Relaxed structures from a DFT study of the etch step (*Si)SiCl3 + HCl(g) → *SiH + SiCl4(g) (HCl breaking the last Si-Si back bond; once the site has reacted with 2 Cl2) on Si(100)-(2×1), with one Cl on each dimer atom

They can include metastable forms and reference structures, such as a clean host or a free molecule. Learned potentials proposed many of the starting structures, and made any amorphous part.

A slab (Cl13H17Si56), relaxed in r2SCAN+rVV10 with the first 32 atoms held:
86
Lattice="10.8715 0 0 0 10.8715 0 0 0 27.5" pbc="T T F"
H 0.805 0.805 6.004
H 6.24 0.804 6
H 1.913 1.913 6.004
H 7.35 1.914 6
H 3.523 3.523 6.004
H 8.958 3.522 6
H 4.63 4.63 6.004
H 10.068 4.632 6
H 0.804 6.24 6
H 6.241 6.241 6.004
H 1.914 7.35 6
H 7.348 7.348 6.004
H 3.522 8.958 6
H 8.959 8.959 6.004
H 4.632 10.068 6
H 10.066 10.066 6.004
Si 0 0 6.927
Si 5.436 0 6.927
Si 2.718 2.718 6.927
Si 8.154 2.718 6.927
Si 0 5.436 6.927
Si 5.436 5.436 6.927
Si 2.718 8.154 6.927
Si 8.154 8.154 6.927
Si 4.077 1.359 8.286
Si 9.513 1.359 8.286
Si 1.359 4.077 8.286
Si 6.795 4.077 8.286
Si 4.077 6.795 8.286
Si 9.513 6.795 8.286
Si 1.359 9.513 8.286
Si 6.795 9.513 8.286
Si 8.145 0.022 9.633
Si 10.857 2.722 9.624
Si 2.714 5.462 9.648
Si 8.094 5.451 9.63
Si 0.064 8.12 9.642
Si 5.409 8.151 9.643
Si 5.453 2.72 9.655
Si 2.745 10.845 9.671
Si 9.41 4.036 10.934
Si 9.569 9.529 10.883
Si 1.398 1.409 10.96
Si 4.122 4.148 10.97
Si 6.732 6.801 11.013
Si 6.778 1.344 11.051
Si 1.416 6.795 11.103
Si 4.061 9.425 11.088
Si 10.752 5.4 12.221
Si 8.187 8.198 12.185
Si 0.064 10.862 12.24
Si 2.783 2.805 12.292
Si 8.137 2.704 12.434
Si 5.447 10.794 12.395
Si 5.372 5.473 12.471
Si 2.795 8.088 12.642
Si 1.158 3.988 13.543
Si 4.022 1.309 13.626
Si 9.475 6.836 13.571
Si 9.576 1.274 13.652
Si 6.971 9.518 13.679
Si 6.775 4.126 13.771
Si 1.336 9.567 13.767
Si 4.25 6.812 14.166
Si 2.193 0.557 14.935
Si 0.45 2.202 14.858
Si 5.305 2.707 14.945
Cl 1.348 5.585 14.903
Si 7.805 5.915 14.916
Si 10.386 8.585 14.853
Si 8.789 10.364 14.915
Si 6.262 7.763 15.001
Cl 3.659 3.561 15.876
Cl 6.31 1.727 16.426
Si 3.646 6.355 16.532
Cl 8.573 5.351 16.741
Cl 0.063 2.841 16.767
Cl 10.747 8.056 16.802
Cl 3.26 8.356 16.811
Cl 8.875 0.01 16.912
Cl 2.627 0.456 16.943
Cl 6.457 8.66 16.859
Cl 5.391 5.753 17.451
Cl 2.271 5.555 17.85
H 8.242 2.923 18.17
Cl 8.287 2.806 19.445

A slab (Cl13H17Si56), relaxed in r2SCAN+rVV10 with the first 32 atoms held:
86
Lattice="10.8715 0 0 0 10.8715 0 0 0 27.5" pbc="T T F"
H 0.805 0.805 6.004
H 6.24 0.804 6
H 1.913 1.913 6.004
H 7.35 1.914 6
H 3.523 3.523 6.004
H 8.958 3.522 6
H 4.63 4.63 6.004
H 10.068 4.632 6
H 0.804 6.24 6
H 6.241 6.241 6.004
H 1.914 7.35 6
H 7.348 7.348 6.004
H 3.522 8.958 6
H 8.959 8.959 6.004
H 4.632 10.068 6
H 10.066 10.066 6.004
Si 0 0 6.927
Si 5.436 0 6.927
Si 2.718 2.718 6.927
Si 8.154 2.718 6.927
Si 0 5.436 6.927
Si 5.436 5.436 6.927
Si 2.718 8.154 6.927
Si 8.154 8.154 6.927
Si 4.077 1.359 8.286
Si 9.513 1.359 8.286
Si 1.359 4.077 8.286
Si 6.795 4.077 8.286
Si 4.077 6.795 8.286
Si 9.513 6.795 8.286
Si 1.359 9.513 8.286
Si 6.795 9.513 8.286
Si 8.145 0.022 9.633
Si 10.857 2.722 9.624
Si 2.714 5.461 9.648
Si 8.094 5.451 9.63
Si 0.064 8.119 9.642
Si 5.409 8.151 9.643
Si 5.453 2.72 9.655
Si 2.746 10.846 9.671
Si 9.41 4.036 10.934
Si 9.569 9.529 10.882
Si 1.399 1.411 10.96
Si 4.123 4.148 10.971
Si 6.732 6.8 11.014
Si 6.778 1.344 11.051
Si 1.417 6.795 11.102
Si 4.06 9.425 11.088
Si 10.752 5.401 12.22
Si 8.188 8.198 12.185
Si 0.064 10.863 12.237
Si 2.785 2.805 12.294
Si 8.135 2.705 12.434
Si 5.446 10.793 12.395
Si 5.373 5.472 12.474
Si 2.795 8.088 12.642
Si 1.159 3.989 13.542
Si 4.022 1.308 13.628
Si 9.575 1.273 13.649
Si 9.476 6.835 13.571
Si 6.97 9.517 13.679
Si 6.774 4.122 13.775
Si 1.335 9.567 13.765
Si 4.251 6.813 14.167
Si 2.191 0.557 14.934
Si 0.448 2.202 14.855
Cl 1.345 5.584 14.904
Si 7.806 5.913 14.916
Si 10.386 8.585 14.852
Si 8.789 10.364 14.911
Si 5.304 2.705 14.952
Si 6.265 7.762 15.003
Cl 3.649 3.562 15.868
Cl 6.301 1.737 16.443
Si 3.648 6.357 16.531
Cl 8.582 5.364 16.743
Cl 0.063 2.841 16.764
Cl 10.754 8.062 16.801
Cl 3.267 8.358 16.815
Cl 8.872 0.019 16.906
Cl 2.617 0.457 16.943
Cl 6.473 8.655 16.862
Cl 5.396 5.752 17.446
Cl 2.274 5.562 17.852
H 8.312 3.001 18.173
Cl 8.272 2.783 19.435

A slab (Cl9H17Si55), relaxed in r2SCAN+rVV10 with the first 32 atoms held:
81
Lattice="10.8715 0 0 0 10.8715 0 0 0 27.5" pbc="T T F"
H 0.805 0.805 6.004
H 6.24 0.804 6
H 1.913 1.913 6.004
H 7.35 1.914 6
H 3.523 3.523 6.004
H 8.958 3.522 6
H 4.63 4.63 6.004
H 10.068 4.632 6
H 0.804 6.24 6
H 6.241 6.241 6.004
H 7.348 7.348 6.004
H 1.914 7.35 6
H 3.522 8.958 6
H 8.959 8.959 6.004
H 4.632 10.068 6
H 10.066 10.066 6.004
Si 0 0 6.927
Si 5.436 0 6.927
Si 2.718 2.718 6.927
Si 8.154 2.718 6.927
Si 0 5.436 6.927
Si 5.436 5.436 6.927
Si 2.718 8.154 6.927
Si 8.154 8.154 6.927
Si 4.077 1.359 8.286
Si 9.513 1.359 8.286
Si 1.359 4.077 8.286
Si 6.795 4.077 8.286
Si 4.077 6.795 8.286
Si 9.513 6.795 8.286
Si 1.359 9.513 8.286
Si 6.795 9.513 8.286
Si 8.135 0.018 9.645
Si 10.867 2.726 9.641
Si 8.165 5.415 9.62
Si 2.698 5.453 9.638
Si 0.024 8.125 9.643
Si 5.419 8.174 9.634
Si 2.726 0.02 9.672
Si 5.453 2.69 9.65
Si 4.078 4.085 10.929
Si 6.814 6.803 10.913
Si 9.525 9.514 10.923
Si 1.381 1.434 11.02
Si 9.469 4.029 11.013
Si 4.084 9.521 11.048
Si 6.786 1.342 11.082
Si 1.354 6.77 11.069
Si 5.469 5.423 12.214
Si 8.157 8.163 12.254
Si 0.012 10.866 12.258
Si 2.746 2.851 12.396
Si 10.791 5.386 12.379
Si 2.745 8.15 12.42
Si 8.163 2.677 12.475
Si 5.435 10.852 12.483
Si 4.225 6.783 13.628
Si 4.015 1.409 13.746
Si 6.762 4.145 13.695
Si 9.45 6.816 13.681
Si 1.339 9.55 13.687
Si 9.52 1.186 13.76
Si 1.149 3.979 13.799
Si 6.874 9.438 13.768
H 3.49 5.843 14.489
Si 2.221 0.46 14.949
Si 7.67 5.93 14.936
Si 5.959 7.635 14.933
Si 10.463 8.553 14.879
Si 0.421 2.07 14.967
Si 5.36 2.831 15.037
Si 8.729 10.208 14.986
Cl 1.374 5.289 15.41
Cl 6.601 1.693 16.204
Cl 4.244 3.936 16.355
Cl 0.169 8.075 16.797
Cl 10.808 2.515 16.914
Cl 8.168 5.398 16.86
Cl 5.355 8.064 16.853
Cl 2.761 10.866 16.878
Cl 8.511 10.341 17.035

A slab (Cl13H17Si56), relaxed in r2SCAN+rVV10 with the first 32 atoms held:
86
Lattice="10.8715 0 0 0 10.8715 0 0 0 27.5" pbc="T T F"
H 0.805 0.805 6.004
H 6.24 0.804 6
H 1.913 1.913 6.004
H 7.35 1.914 6
H 3.523 3.523 6.004
H 8.958 3.522 6
H 4.63 4.63 6.004
H 10.068 4.632 6
H 0.804 6.24 6
H 6.241 6.241 6.004
H 1.914 7.35 6
H 7.348 7.348 6.004
H 3.522 8.958 6
H 8.959 8.959 6.004
H 4.632 10.068 6
H 10.066 10.066 6.004
Si 0 0 6.927
Si 5.436 0 6.927
Si 2.718 2.718 6.927
Si 8.154 2.718 6.927
Si 0 5.436 6.927
Si 5.436 5.436 6.927
Si 2.718 8.154 6.927
Si 8.154 8.154 6.927
Si 4.077 1.359 8.286
Si 9.513 1.359 8.286
Si 1.359 4.077 8.286
Si 6.795 4.077 8.286
Si 4.077 6.795 8.286
Si 9.513 6.795 8.286
Si 1.359 9.513 8.286
Si 6.795 9.513 8.286
Si 8.145 0.022 9.633
Si 10.858 2.722 9.625
Si 8.096 5.45 9.63
Si 2.713 5.461 9.647
Si 0.063 8.12 9.642
Si 5.409 8.152 9.642
Si 5.453 2.719 9.655
Si 2.745 10.847 9.672
Si 9.411 4.036 10.936
Si 9.569 9.529 10.884
Si 1.399 1.411 10.964
Si 4.121 4.146 10.969
Si 6.734 6.801 11.01
Si 6.78 1.345 11.052
Si 1.414 6.794 11.101
Si 4.06 9.427 11.086
Si 10.752 5.401 12.225
Si 8.188 8.198 12.184
Si 0.063 10.863 12.242
Si 2.787 2.806 12.297
Si 8.137 2.705 12.436
Si 5.446 10.794 12.394
Si 5.376 5.47 12.465
Si 2.791 8.09 12.637
Si 1.159 3.988 13.549
Si 4.027 1.308 13.632
Si 9.472 6.835 13.574
Si 9.576 1.275 13.655
Si 6.969 9.517 13.677
Si 6.774 4.126 13.773
Si 1.334 9.566 13.768
Si 4.254 6.814 14.147
Si 2.197 0.553 14.936
Si 0.452 2.199 14.864
Cl 1.337 5.591 14.912
Si 7.805 5.912 14.922
Si 10.382 8.586 14.853
Si 8.785 10.365 14.914
Si 5.314 2.704 14.957
Si 6.261 7.762 14.999
Cl 3.64 3.569 15.843
Cl 6.312 1.768 16.458
Si 3.639 6.342 16.5
Cl 8.564 5.342 16.742
Cl 0.067 2.833 16.772
Cl 10.734 8.055 16.805
Cl 3.226 8.334 16.798
Cl 8.856 0.005 16.911
Cl 2.643 0.456 16.939
Cl 6.432 8.663 16.857
Cl 5.376 5.749 17.44
Cl 2.265 5.547 17.859
H 3.496 3.716 18.941
Cl 4.076 2.739 19.546
